Relaxed crystal structures

Zr3Mo4Se14 (P312), relaxed in r2SCAN+rVV10:
{"group": "P312", "cell": {"a": 6.592, "c": 13.303}, "sites": [["Zr", "1a", 0, 0, 0], ["Zr", "1c", "1/3", "2/3", 0], ["Zr", "1e", "2/3", "1/3", 0], ["Se", "6l", 0.3339, 0.0005, 0.1173], ["Mo", "1b", 0, 0, 0.5], ["Mo", "3k", 0.5002, 0.4998, 0.5], ["Se", "2i", "2/3", "1/3", 0.3747], ["Se", "6l", 0.1676, 0.3335, 0.3754]]}

TiMoSe2S2 (P3m1), relaxed in r2SCAN+rVV10:
{"group": "P3m1", "cell": {"a": 3.353, "c": 12.434}, "sites": [["Ti", "1a", 0, 0, 0], ["S", "1b", "1/3", "2/3", 0.115], ["S", "1c", "2/3", "1/3", 0.8848], ["Mo", "1b", "1/3", "2/3", 0.4995], ["Se", "1a", 0, 0, 0.3677], ["Se", "1a", 0, 0, 0.6313]]}

Zr2TiMo4Se14 (P312), relaxed in r2SCAN+rVV10:
{"group": "P312", "cell": {"a": 6.548, "c": 13.27}, "sites": [["Ti", "1a", 0, 0, 0], ["Zr", "1c", "1/3", "2/3", 0], ["Zr", "1e", "2/3", "1/3", 0], ["Se", "6l", 0.3214, 0.0005, 0.1146], ["Mo", "1b", 0, 0, 0.5], ["Mo", "3k", 0.5002, 0.4998, 0.5], ["Se", "2i", "2/3", "1/3", 0.3738], ["Se", "6l", 0.1676, 0.3335, 0.3745]]}

GaMo3Se3 (P-3), relaxed in r2SCAN+rVV10:
{"group": "P-3", "cell": {"a": 8.625, "c": 4.49}, "sites": [["Ga", "2d", "1/3", "2/3", 0.2766], ["Mo", "6g", 0.1516, 0.1939, 0.2508], ["Se", "6g", 0.3857, 0.0856, 0.2488]]}

LiMo3Se3 (P-3), relaxed in r2SCAN+rVV10:
{"group": "P-3", "cell": {"a": 8.535, "c": 4.476}, "sites": [["Li", "2d", "1/3", "2/3", 0.5826], ["Mo", "6g", 0.1975, 0.1493, 0.2541], ["Se", "6g", 0.2982, -0.094, 0.2453]]}

TiMo6Se8 (P-1), relaxed in r2SCAN+rVV10:
{"group": "P-1", "cell": {"a": 6.788, "b": 6.688, "c": 6.852, "alpha": 99.36, "beta": 91.58, "gamma": 94.6}, "sites": [["Ti", "1d", 0.5, 0, 0], ["Mo", "2i", 0.237, 0.4193, 0.5433], ["Mo", "2i", 0.5484, 0.2326, 0.408], ["Mo", "2i", 0.4184, 0.5301, 0.2354], ["Se", "2i", 0.353, 0.1342, 0.7095], ["Se", "2i", 0.7341, 0.3496, 0.1053], ["Se", "2i", 0.1286, 0.7184, 0.3803], ["Se", "2i", 0.2171, 0.1785, 0.196]]}

ZrTi2Mo18Se24 (P-1), relaxed in r2SCAN:
{"group": "P-1", "cell": {"a": 6.856, "b": 6.755, "c": 20.795, "alpha": 99.14, "beta": 91.19, "gamma": 94.51}, "sites": [["Zr", "1d", 0.5, 0, 0], ["Ti", "2i", 0.4977, 0.0514, 0.3365], ["Mo", "2i", 0.7617, 0.5828, 0.1548], ["Mo", "2i", 0.2386, 0.4221, 0.1839], ["Mo", "2i", 0.4516, 0.7635, 0.1997], ["Mo", "2i", 0.5513, 0.2376, 0.1381], ["Mo", "2i", 0.5807, 0.4665, 0.2555], ["Mo", "2i", 0.4207, 0.5341, 0.082], ["Mo", "2i", 0.2405, 0.4175, 0.5151], ["Mo", "2i", 0.5511, 0.2343, 0.4707], ["Mo", "2i", 0.4201, 0.5246, 0.4126], ["Se", "2i", 0.6492, 0.8672, 0.1012], ["Se", "2i", 0.3506, 0.1331, 0.2364], ["Se", "2i", 0.274, 0.6498, 0.2994], ["Se", "2i", 0.734, 0.3591, 0.0368], ["Se", "2i", 0.8715, 0.285, 0.2074], ["Se", "2i", 0.1305, 0.7172, 0.1302], ["Se", "2i", 0.7715, 0.8157, 0.2704], ["Se", "2i", 0.2182, 0.188, 0.07], ["Se", "2i", 0.3657, 0.1358, 0.5716], ["Se", "2i", 0.7396, 0.3568, 0.3696], ["Se", "2i", 0.1298, 0.7122, 0.4603], ["Se", "2i", 0.2166, 0.1791, 0.4021]]}

SrMo6Se5S (Pm), relaxed in r2SCAN+rVV10:
{"group": "Pm", "cell": {"a": 8.576, "b": 4.463, "c": 8.603, "beta": 119.73}, "sites": [["Sr", "1a", 0, 0, 0], ["Mo", "1a", 0.1795, 0, 0.716], ["Mo", "1a", 0.2933, 0, 0.4845], ["Mo", "1a", 0.5248, 0, 0.8274], ["Mo", "1b", 0.1382, 0.5, 0.524], ["Mo", "1b", 0.3735, 0.5, 0.8703], ["Mo", "1b", 0.4878, 0.5, 0.6348], ["Se", "1a", 0.4129, 0, 0.0607], ["Se", "1a", 0.6394, 0, 0.5948], ["Se", "1a", 0.9474, 0, 0.3735], ["Se", "1b", 0.2512, 0.5, 0.2903], ["Se", "1b", 0.7202, 0.5, 0.9798], ["S", "1b", 0.0472, 0.5, 0.7604]]}

SrMo6Se6 (P-3), relaxed in r2SCAN+rVV10:
{"group": "P-3", "cell": {"a": 8.701, "c": 8.944}, "sites": [["Sr", "2d", "1/3", "2/3", 0.1304], ["Mo", "6g", 0.1515, 0.1902, 0.1265], ["Mo", "6g", 0.1502, 0.1927, 0.6262], ["Se", "6g", 0.3828, 0.0783, 0.1232], ["Se", "6g", 0.3817, 0.0842, 0.6254]]}

SrMo6Se6 (P-1), relaxed in r2SCAN+rVV10:
{"group": "P-1", "cell": {"a": 8.7, "b": 9.776, "c": 8.944, "alpha": 62.75, "beta": 90.29, "gamma": 116.59}, "sites": [["Sr", "2i", 0.3328, 0.6669, 0.7908], ["Mo", "2i", 0.151, 0.1894, 0.0298], ["Mo", "2i", 0.1516, 0.194, 0.5279], ["Mo", "2i", 0.8074, 0.9569, 0.144], ["Mo", "2i", 0.8097, 0.9621, 0.6427], ["Mo", "2i", 0.0417, 0.8477, 0.2011], ["Mo", "2i", 0.0386, 0.8498, 0.6988], ["Se", "2i", 0.3813, 0.08, 0.0876], ["Se", "2i", 0.3831, 0.0813, 0.5859], ["Se", "2i", 0.919, 0.3017, 0.9764], ["Se", "2i", 0.921, 0.3024, 0.4715], ["Se", "2i", 0.7016, 0.6174, 0.3142], ["Se", "2i", 0.6949, 0.6172, 0.817]]}
